Relaxed structures from a DFT study of NMe3 adsorbed on β-Si3N4(0001) with 6.0 F and 6.0 NH per nm²

They can include metastable forms and reference structures, such as a clean host or a free molecule. Learned potentials proposed many of the starting structures, and made any amorphous part.

A slab (C3F9H36N61Si45), relaxed in r2SCAN+rVV10 with the first 60 atoms held:
154
Lattice="13.1581 0 0 -6.5791 11.3953 0 0 0 29" pbc="T T F"
H 10.907 0.976 5
H 6.859 1.361 5
H 1.971 1.461 5
H 4.328 4.775 5
H 0.28 5.159 5
H 8.55 5.26 5
H -2.251 8.573 5
H 6.859 8.957 5
H 1.971 9.058 5
H 4.546 1.866 5.36
H -0.657 2.727 5.36
H 9.268 3.005 5.359
H -2.033 5.664 5.36
H 5.922 6.525 5.36
H 2.689 6.803 5.359
H 4.546 9.463 5.36
H -0.657 10.323 5.36
H -3.89 10.602 5.359
N 8.772 0 6.197
Si 10.487 0.212 6.197
Si 7.731 1.379 6.197
Si 1.52 2.207 6.197
N -0.203 2.392 6.197
N 4.609 2.426 6.197
N 8.752 2.779 6.197
N 2.193 3.798 6.197
Si 3.908 4.011 6.197
Si 1.152 5.177 6.197
Si 8.099 6.006 6.197
N -1.97 6.225 6.197
N 6.376 6.191 6.197
N 2.173 6.577 6.197
N -4.386 7.597 6.197
Si -2.672 7.809 6.197
Si 7.731 8.975 6.197
Si 1.52 9.804 6.197
N -0.203 9.989 6.197
N 4.609 10.023 6.197
N -4.406 10.375 6.197
N 4.386 0 7.649
N 10.985 1.02 7.649
N 1.97 1.372 7.649
N 6.782 1.406 7.649
Si 5.059 1.591 7.649
Si -1.152 2.42 7.649
Si 9.251 3.586 7.649
N -2.193 3.799 7.649
N 4.406 4.818 7.649
N 0.203 5.205 7.649
N 8.549 5.171 7.649
Si -1.52 5.389 7.649
Si 5.427 6.218 7.649
Si 2.672 7.384 7.649
N 4.386 7.597 7.649
N -2.173 8.617 7.649
N 1.97 8.969 7.649
N 6.782 9.003 7.649
Si 5.059 9.188 7.649
Si -1.152 10.017 7.649
Si -3.908 11.183 7.649
N 8.771 0 9.104
Si 10.487 0.202 9.092
Si 7.738 1.384 9.091
Si 1.51 2.21 9.093
N -0.219 2.386 9.104
N 4.62 2.415 9.104
N 8.756 2.793 9.103
N 2.192 3.798 9.105
Si 3.909 3.999 9.092
Si 1.16 5.184 9.092
Si 8.089 6.01 9.092
N -1.958 6.215 9.104
N 6.36 6.185 9.105
N 2.177 6.592 9.104
N -4.386 7.597 9.104
Si -2.669 7.801 9.091
Si 7.738 8.982 9.092
Si 1.507 9.807 9.093
N -0.221 9.983 9.11
N 4.622 10.014 9.103
N -4.404 10.391 9.104
N 10.948 1.029 10.536
N 1.994 1.397 10.537
N 6.791 1.372 10.534
N 4.369 4.826 10.536
N 0.213 5.171 10.536
N 8.573 5.195 10.535
N -2.211 8.626 10.535
N 2.002 8.997 10.533
N 6.791 8.968 10.535
Si 5.074 1.586 10.57
Si -1.162 2.405 10.57
Si 9.246 3.601 10.568
Si -1.503 5.388 10.569
Si 5.415 6.203 10.57
Si 2.665 7.402 10.569
Si 5.075 9.187 10.57
Si -1.157 10.001 10.588
Si -3.913 11.197 10.571
N -2.192 3.799 10.672
N 4.386 7.597 10.675
N -2.193 11.393 10.677
N -0.142 2.351 11.946
N 4.605 2.498 11.943
N 8.693 2.741 11.94
N 6.434 6.144 11.946
N -1.97 6.299 11.945
N 2.109 6.541 11.943
N 4.614 10.101 11.944
N -4.473 10.338 11.945
Si 10.461 0.232 11.981
Si 7.726 1.351 11.976
Si 1.546 2.216 11.981
Si 3.882 4.028 11.98
Si 1.146 5.149 11.981
Si 8.121 6.011 11.979
Si -2.703 7.824 11.971
Si 7.723 8.946 11.98
Si 1.546 9.811 11.981
N -0.137 9.937 11.96
N 8.769 0 12.139
N 2.19 3.798 12.135
N 8.764 7.592 12.13
H 4.616 1.966 12.804
H -0.608 2.59 12.812
H 9.132 3.025 12.807
H -1.957 5.77 12.808
H 5.968 6.386 12.812
H 2.557 6.82 12.806
H 4.625 9.571 12.807
H -4.017 10.612 12.807
H -0.533 10.137 12.883
F 6.76 1.369 13.243
F -2.262 8.674 13.245
F 2.091 8.984 13.235
F 10.92 1.072 13.258
F 2.046 1.398 13.256
F 4.341 4.868 13.256
F 0.189 5.131 13.257
F 8.623 5.195 13.254
F 6.766 8.921 13.256
H 5.157 0.523 15.133
N -0.204 10.218 15.13
H -2.291 10.367 15.097
H -1.069 8.311 15.218
H 7.535 0.558 15.33
H 0.7 8.338 15.283
H 1.867 10.434 15.354
C -1.433 10.896 15.515
C -0.208 8.844 15.616
C 0.948 10.922 15.68
H -1.558 10.941 16.611
H -0.247 8.802 16.718
H 0.93 10.928 16.784
